Relaxed crystal structures

Si2ON2 (I4/m), no spin, relaxed in r2SCAN:
{"group": "I4/m", "cell": {"a": 13.383, "c": 2.889}, "sites": [["Si", "8h", 0.246, 0.0894, 0], ["Si", "8h", 0.1091, 0.2348, 0.5], ["N", "8h", 0.1504, 0.177, 0], ["N", "8h", 0.2381, 0.0195, 0.5], ["O", "8h", 0.3516, 0.1498, 0]]}

Si2ON2 (P42/m), relaxed in r2SCAN:
{"group": "P4_2/m", "cell": {"a": 6.827, "c": 2.907}, "sites": [["Si", "4j", 0.2667, 0.9679, 0], ["N", "4j", 0.1497, 0.1961, 0], ["O", "2d", 0.5, 0, 0]]}

Si2ON2 (R3), relaxed in r2SCAN:
{"group": "R3", "cell": {"a": 17.293, "c": 2.863}, "sites": [["Si", "9b", 0.1056, 0.0113, 0], ["Si", "9b", 0.2667, 0.0267, 0.5338], ["N", "9b", 0.1638, 0.0178, 0.4993], ["N", "9b", 0.2553, 0.9165, 0.6843], ["O", "9b", 0.0811, 0.0909, 0.0005]]}
